Relaxed structures from a DFT study of Si on Hf's site next to interstitial O in HfZrO4 (Pc)

They can include metastable forms and reference structures, such as a clean host or a free molecule. Learned potentials proposed many of the starting structures, and made any amorphous part.

A periodic cell (Hf23O97SiZr24, charge +2), relaxed in HSE06:
145
Lattice="-5.2703 -10.0914 5.0721 -5.2277 5.0457 -10.1443 5.2845 -5.0457 -10.1443" pbc="T T T"
Zr -0.086 -1.148 -17.752
O -1.357 -4.866 -16.455
O -1.401 0.18 -16.468
O -0.677 -2.184 -15.955
Hf -2.439 -6.216 -15.212
Hf 0.184 -3.846 -15.206
Hf -2.412 -1.162 -15.199
O -1.171 -4.814 -13.954
O -3.791 -5.205 -13.923
O -3.776 -0.169 -13.933
O -1.098 0.145 -13.944
O -4.502 -7.855 -13.513
O -1.888 -7.176 -13.453
O 0.753 -2.878 -13.386
O -4.519 -2.85 -13.392
O -1.899 -2.184 -13.397
Zr -0.121 -6.191 -12.783
Zr -2.859 -8.839 -12.719
Zr -5.379 -6.21 -12.66
Zr -2.743 1.177 -12.659
Zr -2.768 -3.852 -12.645
Zr 2.49 -3.934 -12.628
Zr -0.155 -1.228 -12.646
O -4.084 -10.099 -11.541
O -1.091 -8.717 -11.403
O 1.215 -5.271 -11.406
O -4.05 -5.182 -11.377
O -1.383 -4.957 -11.395
O 3.85 -4.902 -11.385
O -4.018 -0.183 -11.378
O -1.382 0.167 -11.391
O -0.784 -7.377 -10.978
O -3.403 -7.777 -10.939
O -5.98 -7.258 -10.9
O 1.918 -2.875 -10.887
O -5.963 -2.198 -10.885
O -0.715 -2.217 -10.872
O -3.323 2.201 -10.882
O -3.321 -2.86 -10.837
Hf -5.059 -8.91 -10.183
Hf -2.528 -6.169 -10.109
Hf 2.827 -6.242 -10.106
Hf 0.193 -3.885 -10.132
Hf -5.088 -3.85 -10.11
Hf -2.44 -1.176 -10.119
Hf -5.043 1.176 -10.104
Hf 0.347 -8.994 -9.961
Si -2.717 -11.644 -9.729
O -3.633 -10.439 -9.072
O 1.447 -5.21 -8.877
O -1.195 -4.848 -8.876
O 4.079 -4.849 -8.874
O -6.387 0.167 -8.851
O -1.161 0.197 -8.866
O -3.831 -5.224 -8.844
O -6.427 -4.896 -8.847
O -3.764 -0.153 -8.85
O -1.042 -9.801 -8.669
O -1.922 -12.307 -8.456
O -4.474 -7.988 -8.368
O -1.878 -7.213 -8.386
O 0.726 -2.855 -8.357
O -7.124 -2.203 -8.352
O 0.822 -7.831 -8.316
O -7.129 -7.257 -8.349
O 3.394 -7.227 -8.347
O -4.523 -2.845 -8.338
O -1.903 -2.163 -8.319
O -4.479 2.195 -8.296
Zr -2.677 -8.92 -7.621
Zr -5.372 -6.276 -7.588
Zr -0.144 -6.195 -7.59
Zr -8.005 -3.86 -7.597
Zr 2.491 -3.857 -7.595
Zr -2.775 -3.842 -7.582
Zr -5.364 -1.168 -7.575
Zr -0.136 -1.188 -7.606
Zr -2.705 1.206 -7.611
Zr -0.101 -11.258 -7.543
Zr 2.552 -8.865 -7.538
O -4.011 -10.286 -6.417
O -9.289 -5.219 -6.37
O 1.222 -10.248 -6.303
O -4.03 -5.218 -6.316
O 1.222 -5.227 -6.319
O -6.651 -4.86 -6.299
O -1.402 -4.854 -6.323
O -4.001 -0.086 -6.317
O -1.378 0.204 -6.304
O -1.41 -9.933 -6.248
O -0.763 -12.337 -5.875
O -3.324 -7.9 -5.841
O 1.935 -7.899 -5.758
O -5.951 -7.248 -5.81
O -0.715 -7.244 -5.82
O 1.905 -2.854 -5.801
O -8.617 -2.827 -5.848
O -3.364 -2.82 -5.816
O -5.968 -2.173 -5.789
O -0.716 -2.185 -5.79
O -3.339 2.323 -5.611
Hf 0.171 -13.985 -5.107
Hf -2.451 -11.292 -5.053
Hf -5.048 -8.942 -5.121
Hf -7.702 -6.226 -5.073
Hf -2.438 -6.23 -5.076
Hf -5.084 -3.853 -5.06
Hf 0.185 -3.867 -5.06
Hf -2.431 -1.177 -5.065
Hf 0.18 -8.897 -5.034
O -9.087 -5.216 -3.87
O -3.822 -10.264 -3.835
O -1.187 -9.915 -3.768
O -3.822 -5.22 -3.803
O -1.195 -4.867 -3.797
O -3.828 -0.182 -3.802
O -1.19 0.161 -3.771
O -6.463 -4.851 -3.715
O -1.907 -12.272 -3.275
O -4.515 -7.904 -3.335
O -7.139 -7.23 -3.319
O -1.917 -7.232 -3.279
O 0.723 -2.868 -3.268
O -4.525 -2.838 -3.3
O -1.923 -2.196 -3.264
Zr -5.332 -6.253 -2.646
Zr -2.761 -8.921 -2.535
Zr -0.157 -6.209 -2.524
Zr -2.792 -3.86 -2.51
Zr -0.157 -1.228 -2.506
O -4.023 -10.298 -1.27
O -1.422 -9.91 -1.236
O -4.081 -5.295 -1.227
O -1.429 -4.866 -1.241
O -6.015 -7.328 -0.914
O -3.381 -7.914 -0.741
O -3.357 -2.866 -0.713
O -0.719 -2.204 -0.709
O -6.704 -6.106 -0.629
Hf -2.444 -11.29 0.004
Hf -2.435 -6.257 0.011
Hf -5.028 -9.008 0.056
O -3.833 -10.27 1.254
O -3.743 -5.223 1.325
O -4.556 -7.881 1.754

A periodic cell (Hf23O97SiZr24), relaxed in HSE06:
145
Lattice="-5.2703 -10.0914 5.0721 -5.2277 5.0457 -10.1443 5.2845 -5.0457 -10.1443" pbc="T T T"
Zr -0.1 -1.174 -17.702
O -1.386 -4.903 -16.454
O -1.503 0.129 -16.452
O -0.664 -2.241 -15.949
Hf -2.435 -6.264 -15.177
Hf 0.152 -3.944 -15.202
Hf -2.423 -1.192 -15.187
O -3.79 -5.192 -13.941
O -1.18 -4.882 -13.926
O -3.754 -0.153 -13.939
O -1.061 0.122 -13.938
O -4.478 -7.821 -13.537
O -1.885 -7.23 -13.4
O 0.723 -2.886 -13.432
O -4.518 -2.836 -13.424
O -1.895 -2.193 -13.39
Zr -5.372 -6.231 -12.689
Zr -0.119 -6.236 -12.665
Zr -2.769 -3.865 -12.66
Zr 2.502 -3.821 -12.731
Zr -0.117 -1.242 -12.653
Zr -2.738 1.192 -12.656
Zr -2.786 -8.909 -12.607
O -4.332 -9.859 -11.641
O -4.033 -5.192 -11.403
O 1.26 -5.212 -11.411
O -1.375 -4.848 -11.395
O 3.872 -4.849 -11.427
O -4.023 -0.171 -11.399
O -1.384 0.173 -11.403
O -1.545 -9.961 -11.216
O -3.339 -7.773 -10.886
O -5.978 -7.232 -10.908
O -0.684 -7.235 -10.875
O -3.339 -2.85 -10.861
O 1.917 -2.823 -10.926
O -5.957 -2.187 -10.864
O -0.701 -2.198 -10.873
O -3.264 -11.864 -10.842
O -3.311 2.181 -10.849
Hf 0.234 -8.869 -10.12
Hf -5.05 -8.85 -10.105
Hf -2.42 -6.182 -10.135
Hf 2.848 -6.196 -10.146
Hf -5.074 -3.868 -10.131
Hf 0.216 -3.878 -10.144
Hf -2.435 -1.184 -10.149
Hf -5.064 1.187 -10.123
Si -2.067 -11.096 -9.856
O -3.466 -10.142 -9.11
O -1.05 -10.006 -8.876
O -3.803 -5.227 -8.863
O 1.459 -5.224 -8.875
O -6.439 -4.884 -8.861
O 4.091 -4.857 -8.872
O -1.164 -4.849 -8.859
O -3.812 -0.21 -8.892
O -6.409 0.168 -8.856
O -1.174 0.158 -8.897
O -1.945 -12.179 -8.446
O -7.138 -7.255 -8.376
O -1.87 -7.236 -8.371
O 3.363 -7.231 -8.363
O 0.729 -2.859 -8.365
O -7.165 -2.207 -8.356
O -4.5 -7.916 -8.28
O 0.731 -7.914 -8.324
O -4.543 -2.884 -8.324
O -1.917 -2.176 -8.332
O -4.505 2.166 -8.307
Zr -2.75 1.119 -7.67
Zr -2.714 -8.895 -7.613
Zr 2.52 -8.893 -7.591
Zr -5.388 -6.233 -7.584
Zr -0.134 -6.214 -7.588
Zr -8.018 -3.893 -7.606
Zr -2.768 -3.859 -7.583
Zr 2.493 -3.865 -7.59
Zr -5.408 -1.216 -7.589
Zr -0.128 -1.19 -7.609
Zr -0.054 -11.314 -7.548
O -4.018 -10.265 -6.411
O -9.27 -5.246 -6.351
O -1.371 0.178 -6.359
O 1.236 -10.27 -6.305
O -1.376 -9.915 -6.337
O -4.034 -5.24 -6.312
O 1.176 -5.214 -6.316
O -6.655 -4.87 -6.29
O -1.419 -4.868 -6.318
O -4.026 -0.232 -6.336
O -8.614 -2.842 -5.864
O -0.737 -12.316 -5.84
O -3.332 -7.912 -5.759
O 1.917 -7.892 -5.804
O -5.967 -7.251 -5.809
O -0.723 -7.243 -5.805
O -3.346 -2.872 -5.772
O 1.893 -2.83 -5.813
O -5.976 -2.215 -5.777
O -0.72 -2.195 -5.808
O -3.229 1.872 -5.7
Hf 0.199 -13.984 -5.074
Hf -2.435 -11.267 -5.084
Hf -5.065 -8.917 -5.089
Hf 0.183 -8.905 -5.065
Hf 0.18 -3.859 -5.055
Hf -2.447 -1.178 -5.079
Hf -7.694 -6.234 -5.037
Hf -2.453 -6.221 -5.049
Hf -5.075 -3.892 -5.027
O -3.821 -10.26 -3.842
O -1.189 -9.911 -3.807
O -9.053 -5.225 -3.835
O -3.816 -5.231 -3.78
O -1.179 -4.871 -3.79
O -3.834 -0.203 -3.799
O -1.213 0.194 -3.82
O -6.438 -4.882 -3.705
O -1.919 -12.271 -3.291
O -7.155 -7.275 -3.271
O -1.925 -7.222 -3.251
O 0.718 -2.856 -3.256
O -1.916 -2.183 -3.281
O -4.588 -7.914 -3.227
O -4.545 -2.872 -3.249
Zr -2.796 -8.902 -2.538
Zr -0.153 -6.223 -2.514
Zr -2.785 -3.861 -2.527
Zr -0.162 -1.175 -2.541
Zr -5.469 -6.256 -2.433
O -4.041 -10.26 -1.277
O -1.431 -9.884 -1.251
O -4.081 -5.19 -1.243
O -1.427 -4.855 -1.242
O -3.401 -7.862 -0.742
O -3.336 -2.833 -0.723
O -0.709 -2.18 -0.731
O -6.023 -7.111 -0.523
Hf -2.468 -11.259 -0.014
Hf -5.109 -8.896 -0.001
Hf -2.459 -6.216 0.013
O -3.852 -10.269 1.242
O -3.772 -5.214 1.295
O -4.57 -7.946 1.811

A periodic cell (Hf23O97SiZr24, charge -2), relaxed in HSE06:
145
Lattice="-5.2703 -10.0914 5.0721 -5.2277 5.0457 -10.1443 5.2845 -5.0457 -10.1443" pbc="T T T"
Zr -0.114 -1.197 -17.759
O -1.358 -4.854 -16.459
O -1.487 0.178 -16.455
O -0.68 -2.181 -15.937
Hf -4.986 -8.911 -15.176
Hf -2.42 -6.236 -15.226
Hf 0.201 -3.832 -15.17
Hf -2.436 -1.182 -15.207
O -3.796 -5.221 -13.969
O -1.076 0.127 -13.952
O -1.173 -4.839 -13.949
O -3.753 -0.17 -13.911
O -4.472 -7.923 -13.37
O -1.896 -7.209 -13.408
O -4.505 -2.861 -13.403
O 0.77 -2.88 -13.365
O -1.888 -2.212 -13.415
Zr -5.406 -6.238 -12.735
Zr -0.14 -6.239 -12.702
Zr -2.774 -3.88 -12.667
Zr -0.153 -1.239 -12.662
Zr -2.742 1.204 -12.664
Zr -2.769 -8.948 -12.64
Zr 2.473 -3.852 -12.521
O -4.244 -10.065 -11.596
O -4.029 -5.235 -11.424
O 1.238 -5.245 -11.388
O -1.387 -4.9 -11.387
O 3.911 -4.834 -11.352
O -4.03 -0.171 -11.364
O -1.406 0.151 -11.401
O -1.683 -10.352 -11.33
O -3.303 -7.908 -10.857
O -0.727 -7.349 -10.942
O -5.959 -7.219 -10.903
O -3.313 -2.853 -10.866
O -5.943 -2.2 -10.858
O -0.677 -2.208 -10.872
O -3.332 2.219 -10.934
O 1.929 -3.033 -10.55
Si -2.438 -11.332 -10.186
Hf -5.1 -8.894 -10.21
Hf -5.059 -3.88 -10.151
Hf 0.246 -8.899 -10.069
Hf -2.429 -6.252 -10.143
Hf 2.845 -6.215 -10.109
Hf 0.155 -3.896 -10.071
Hf -2.44 -1.162 -10.095
Hf -5.01 1.204 -10.083
O -3.494 -10.454 -9.194
O -3.811 -5.245 -8.899
O -6.437 -4.883 -8.898
O 4.084 -4.853 -8.854
O -1.109 0.193 -8.855
O -1.068 -9.72 -8.763
O 1.428 -5.265 -8.84
O -1.203 -4.892 -8.843
O -3.732 -0.149 -8.827
O -6.366 0.176 -8.848
O -4.497 -8.003 -8.406
O 3.372 -7.25 -8.357
O -7.151 -7.243 -8.406
O -4.531 -2.861 -8.356
O -1.906 -2.21 -8.359
O 0.784 -7.866 -8.33
O -1.892 -7.21 -8.349
O -7.124 -2.167 -8.33
O -4.453 2.206 -8.322
O 0.635 -2.923 -8.228
Zr -2.699 -8.976 -7.712
Zr -5.363 -6.282 -7.653
Zr -0.268 -11.291 -7.611
Zr 2.51 -8.936 -7.594
Zr -0.148 -6.237 -7.556
Zr -8.012 -3.856 -7.628
Zr -2.773 -3.884 -7.604
Zr 2.455 -3.847 -7.606
Zr -5.316 -1.14 -7.571
Zr -0.156 -1.189 -7.55
Zr -2.559 1.329 -7.505
O -2.13 -12.054 -7.246
O -4.03 -10.273 -6.475
O 1.25 -10.289 -6.382
O -9.261 -5.225 -6.383
O -4.044 -5.233 -6.354
O -6.605 -4.849 -6.361
O -1.352 -9.811 -6.292
O 1.191 -5.23 -6.291
O -1.447 -4.886 -6.298
O -4.03 -0.009 -6.296
O -1.498 -0.011 -6.284
O -3.31 -7.902 -5.949
O -5.969 -7.283 -5.942
O -3.374 -2.815 -5.858
O 1.925 -7.907 -5.804
O -8.495 -2.915 -5.762
O 1.896 -2.832 -5.79
O -5.922 -2.146 -5.781
O -3.276 2.516 -5.785
O -0.685 -7.218 -5.746
O -0.737 -2.236 -5.739
O -0.486 -12.147 -5.467
Hf -2.38 -11.342 -5.169
Hf -5.025 -8.938 -5.156
Hf -7.7 -6.187 -5.171
Hf 0.19 -8.947 -5.089
Hf -5.069 -3.868 -5.086
Hf -2.475 -6.295 -5.049
Hf 0.169 -3.876 -5.044
Hf -2.502 -1.205 -5
O -3.806 -10.287 -3.9
O -9.041 -5.225 -3.868
O -1.213 -9.884 -3.798
O -3.792 -5.172 -3.843
O -1.176 -4.869 -3.769
O -6.435 -4.813 -3.768
O -3.86 -0.169 -3.779
O -1.256 0.235 -3.739
O -4.36 -7.785 -3.574
O -7.151 -7.22 -3.546
O 0.71 -2.854 -3.258
O -4.512 -2.826 -3.314
O -1.956 -12.244 -3.21
O -1.893 -7.226 -3.228
O -1.917 -2.179 -3.219
Zr -2.815 -8.947 -2.586
Zr -5.421 -6.305 -2.637
Zr -0.151 -6.232 -2.512
Zr -2.796 -3.875 -2.51
Zr -0.152 -1.162 -2.54
O -5.986 -7.903 -1.59
O -4.063 -10.224 -1.306
O -1.432 -9.88 -1.274
O -4.197 -5.19 -1.308
O -1.456 -4.875 -1.232
O -3.439 -7.827 -0.705
O -3.331 -2.843 -0.713
O -0.698 -2.174 -0.701
Hf -2.496 -11.231 -0.036
Hf -2.43 -6.242 0.03
Hf -5.214 -8.758 0.064
O -6.449 -7.069 0.669
O -3.872 -10.25 1.22
O -3.764 -5.195 1.224
O -4.538 -7.931 1.95

A periodic cell (Hf23O97SiZr24, charge +2), relaxed in DD-r2SCAN (20.5% exact exchange):
145
Lattice="-5.2573 -10.0683 5.0593 -5.2122 5.0342 -10.1186 5.2723 -5.0342 -10.1186" pbc="T T T"
Zr -0.084 -1.145 -17.71
O -1.346 -4.852 -16.414
O -1.388 0.183 -16.428
O -0.672 -2.176 -15.904
Hf -2.433 -6.2 -15.176
Hf 0.184 -3.839 -15.169
Hf -2.405 -1.157 -15.164
O -3.788 -5.199 -13.894
O -1.174 -4.797 -13.923
O -3.773 -0.176 -13.904
O -1.103 0.153 -13.913
O -4.498 -7.847 -13.473
O -1.892 -7.15 -13.412
O -4.515 -2.854 -13.351
O -1.901 -2.167 -13.356
O 0.744 -2.882 -13.344
Zr -0.12 -6.177 -12.753
Zr -2.848 -8.824 -12.689
Zr -5.364 -6.195 -12.632
Zr 2.488 -3.922 -12.601
Zr -2.758 -3.844 -12.617
Zr -0.151 -1.221 -12.619
Zr -2.734 1.172 -12.631
O -4.063 -10.085 -11.508
O -1.081 -8.697 -11.381
O 1.221 -5.262 -11.38
O -4.031 -5.174 -11.352
O -1.371 -4.942 -11.368
O 3.848 -4.888 -11.359
O -4 -0.187 -11.352
O -1.37 0.171 -11.364
O -3.389 -7.766 -10.901
O -0.778 -7.356 -10.945
O -5.96 -7.238 -10.864
O 1.916 -2.87 -10.852
O -3.308 -2.857 -10.8
O -5.945 -2.19 -10.848
O -0.71 -2.207 -10.836
O -3.312 2.192 -10.845
Hf -5.045 -8.893 -10.159
Hf -2.52 -6.154 -10.088
Hf 2.819 -6.224 -10.085
Hf 0.192 -3.877 -10.111
Hf -5.075 -3.844 -10.089
Hf -2.434 -1.17 -10.097
Hf -5.032 1.17 -10.083
Hf 0.346 -8.974 -9.938
Si -2.71 -11.609 -9.715
O -3.636 -10.422 -9.05
O 1.436 -5.205 -8.86
O -1.199 -4.831 -8.859
O 4.061 -4.83 -8.857
O -3.828 -5.22 -8.829
O -6.418 -4.877 -8.83
O -3.764 -0.16 -8.832
O -6.38 0.175 -8.833
O -1.166 0.203 -8.849
O -1.05 -9.776 -8.662
O -1.921 -12.266 -8.442
O -1.88 -7.188 -8.359
O -4.472 -7.979 -8.339
O 0.811 -7.824 -8.288
O -7.12 -7.229 -8.32
O 3.375 -7.198 -8.318
O -4.52 -2.85 -8.31
O 0.716 -2.86 -8.329
O -7.113 -2.187 -8.323
O -1.906 -2.147 -8.292
O -4.478 2.179 -8.269
Zr -2.673 -8.898 -7.604
Zr -5.359 -6.259 -7.571
Zr -0.143 -6.178 -7.573
Zr -7.983 -3.853 -7.581
Zr -2.767 -3.835 -7.568
Zr 2.486 -3.849 -7.58
Zr -5.35 -1.164 -7.558
Zr -0.135 -1.184 -7.59
Zr -2.7 1.204 -7.592
Zr -0.103 -11.231 -7.532
Zr 2.546 -8.847 -7.522
O -3.993 -10.265 -6.399
O -9.257 -5.21 -6.354
O 1.224 -10.227 -6.291
O -4.012 -5.209 -6.303
O 1.226 -5.218 -6.306
O -6.627 -4.846 -6.286
O -1.392 -4.839 -6.31
O -3.985 -0.089 -6.301
O -1.368 0.206 -6.29
O -1.4 -9.907 -6.239
O -0.762 -12.308 -5.857
O -3.315 -7.884 -5.816
O -5.934 -7.226 -5.784
O -0.712 -7.223 -5.797
O 1.902 -2.851 -5.776
O -8.593 -2.824 -5.824
O -3.353 -2.816 -5.794
O -5.95 -2.164 -5.764
O -0.711 -2.176 -5.766
O 1.931 -7.885 -5.733
O -3.33 2.318 -5.595
Hf 0.169 -13.954 -5.097
Hf -5.038 -8.922 -5.108
Hf -7.685 -6.209 -5.064
Hf -2.434 -6.212 -5.065
Hf 0.183 -3.86 -5.05
Hf -2.427 -1.172 -5.055
Hf -2.447 -11.262 -5.045
Hf 0.178 -8.879 -5.025
Hf -5.071 -3.846 -5.05
O -9.072 -5.212 -3.864
O -3.82 -10.247 -3.83
O -1.192 -9.886 -3.766
O -3.821 -5.214 -3.799
O -1.201 -4.848 -3.792
O -3.822 -0.184 -3.798
O -1.194 0.169 -3.767
O -6.455 -4.832 -3.711
O -1.912 -12.233 -3.262
O -4.514 -7.896 -3.316
O -7.131 -7.203 -3.305
O -1.922 -7.204 -3.263
O 0.711 -2.873 -3.252
O -4.519 -2.839 -3.288
O -1.926 -2.18 -3.25
Zr -5.325 -6.237 -2.638
Zr -2.756 -8.9 -2.531
Zr -0.158 -6.194 -2.521
Zr -2.786 -3.852 -2.507
Zr -0.156 -1.223 -2.503
O -4.007 -10.277 -1.268
O -1.413 -9.883 -1.235
O -4.068 -5.284 -1.225
O -1.419 -4.851 -1.239
O -6.001 -7.31 -0.903
O -3.372 -7.898 -0.729
O -3.347 -2.862 -0.702
O -0.717 -2.196 -0.698
O -6.695 -6.083 -0.642
Hf -2.439 -11.262 0.001
Hf -2.431 -6.239 0.009
Hf -5.018 -8.989 0.051
O -3.833 -10.256 1.246
O -3.744 -5.22 1.318
O -4.553 -7.874 1.756

A periodic cell (Hf23O97SiZr24), relaxed in DD-r2SCAN (20.5% exact exchange):
145
Lattice="-5.2573 -10.0683 5.0593 -5.2122 5.0342 -10.1186 5.2723 -5.0342 -10.1186" pbc="T T T"
Zr -0.087 -1.172 -17.652
O -1.369 -4.889 -16.413
O -1.484 0.135 -16.404
O -0.654 -2.232 -15.893
Hf 0.158 -3.937 -15.164
Hf -2.423 -6.247 -15.139
Hf -2.411 -1.187 -15.149
O -3.78 -5.186 -13.908
O -1.177 -4.863 -13.894
O -3.747 -0.161 -13.906
O -1.065 0.132 -13.902
O -4.466 -7.812 -13.495
O -1.881 -7.201 -13.357
O 0.722 -2.888 -13.393
O -4.507 -2.84 -13.379
O -1.889 -2.175 -13.346
Zr -5.351 -6.214 -12.656
Zr 2.504 -3.816 -12.698
Zr -2.773 -8.887 -12.574
Zr -0.112 -6.22 -12.633
Zr -2.753 -3.855 -12.629
Zr -0.101 -1.231 -12.628
Zr -2.722 1.185 -12.625
O -4.308 -9.84 -11.602
O -4.009 -5.183 -11.373
O 1.269 -5.203 -11.381
O -1.357 -4.834 -11.367
O 3.874 -4.836 -11.395
O -3.997 -0.176 -11.37
O -1.363 0.177 -11.374
O -1.537 -9.94 -11.184
O -5.956 -7.212 -10.871
O 1.921 -2.82 -10.887
O -3.25 -11.84 -10.818
O -3.326 -7.758 -10.844
O -0.677 -7.218 -10.837
O -3.319 -2.847 -10.82
O -5.933 -2.178 -10.823
O -0.687 -2.189 -10.838
O -3.294 2.172 -10.809
Hf 0.234 -8.852 -10.092
Hf -5.038 -8.831 -10.08
Hf -2.41 -6.165 -10.11
Hf 2.846 -6.182 -10.118
Hf -5.055 -3.861 -10.105
Hf 0.221 -3.87 -10.119
Hf -2.42 -1.18 -10.125
Hf -5.045 1.18 -10.098
Si -2.063 -11.072 -9.829
O -3.469 -10.134 -9.081
O -1.057 -9.976 -8.854
O 1.454 -5.22 -8.854
O -3.804 -0.217 -8.871
O -1.171 0.163 -8.876
O -3.795 -5.223 -8.843
O -6.424 -4.866 -8.842
O -1.163 -4.83 -8.839
O 4.08 -4.838 -8.847
O -6.396 0.175 -8.837
O -1.942 -12.145 -8.419
O 0.724 -7.908 -8.293
O -7.121 -7.227 -8.345
O -1.869 -7.209 -8.34
O 3.352 -7.203 -8.328
O -4.533 -2.889 -8.292
O 0.726 -2.863 -8.334
O -7.149 -2.192 -8.326
O -1.913 -2.162 -8.302
O -4.496 2.148 -8.274
O -4.493 -7.91 -8.248
Zr -2.702 -8.876 -7.593
Zr 2.518 -8.875 -7.572
Zr -5.368 -6.217 -7.564
Zr -0.128 -6.198 -7.569
Zr -7.992 -3.885 -7.586
Zr -2.754 -3.851 -7.564
Zr 2.494 -3.857 -7.57
Zr -5.388 -1.211 -7.572
Zr -0.12 -1.187 -7.59
Zr -2.738 1.115 -7.648
Zr -0.051 -11.286 -7.531
O -3.993 -10.245 -6.39
O 1.244 -10.25 -6.288
O -1.36 -9.889 -6.32
O -9.233 -5.239 -6.332
O -4.01 -5.232 -6.294
O 1.187 -5.207 -6.298
O -6.625 -4.855 -6.273
O -1.402 -4.854 -6.301
O -4.003 -0.237 -6.32
O -1.354 0.18 -6.341
O -0.729 -12.285 -5.815
O 1.92 -7.878 -5.777
O -5.943 -7.23 -5.782
O -0.714 -7.223 -5.778
O -8.584 -2.839 -5.838
O 1.895 -2.827 -5.786
O -5.952 -2.207 -5.75
O -0.711 -2.188 -5.781
O -3.315 -7.899 -5.731
O -3.329 -2.871 -5.743
O -3.208 1.86 -5.672
Hf 0.201 -13.954 -5.06
Hf -2.425 -11.239 -5.071
Hf -5.049 -8.899 -5.075
Hf 0.187 -8.887 -5.053
Hf -2.436 -1.175 -5.065
Hf -7.67 -6.217 -5.024
Hf -2.443 -6.205 -5.035
Hf -5.059 -3.885 -5.014
Hf 0.183 -3.854 -5.043
O -3.814 -10.245 -3.832
O -1.189 -9.881 -3.8
O -9.032 -5.223 -3.822
O -3.812 -5.23 -3.77
O -1.181 -4.852 -3.783
O -3.826 -0.21 -3.792
O -1.212 0.197 -3.811
O -6.425 -4.863 -3.698
O -1.917 -12.233 -3.273
O -7.139 -7.251 -3.256
O -1.915 -2.169 -3.261
O -4.58 -7.906 -3.208
O -1.922 -7.195 -3.232
O -4.537 -2.876 -3.231
O 0.713 -2.862 -3.237
Zr -2.783 -8.883 -2.532
Zr -0.148 -6.206 -2.508
Zr -2.775 -3.854 -2.52
Zr -0.156 -1.173 -2.533
Zr -5.452 -6.241 -2.427
O -4.018 -10.24 -1.272
O -1.415 -9.857 -1.248
O -4.062 -5.181 -1.236
O -1.412 -4.841 -1.238
O -3.387 -7.847 -0.729
O -3.322 -2.831 -0.706
O -0.701 -2.174 -0.715
O -6.006 -7.093 -0.507
Hf -2.459 -11.23 -0.014
Hf -5.094 -8.877 0
Hf -2.45 -6.2 0.013
O -3.846 -10.252 1.238
O -3.77 -5.211 1.29
O -4.565 -7.94 1.817
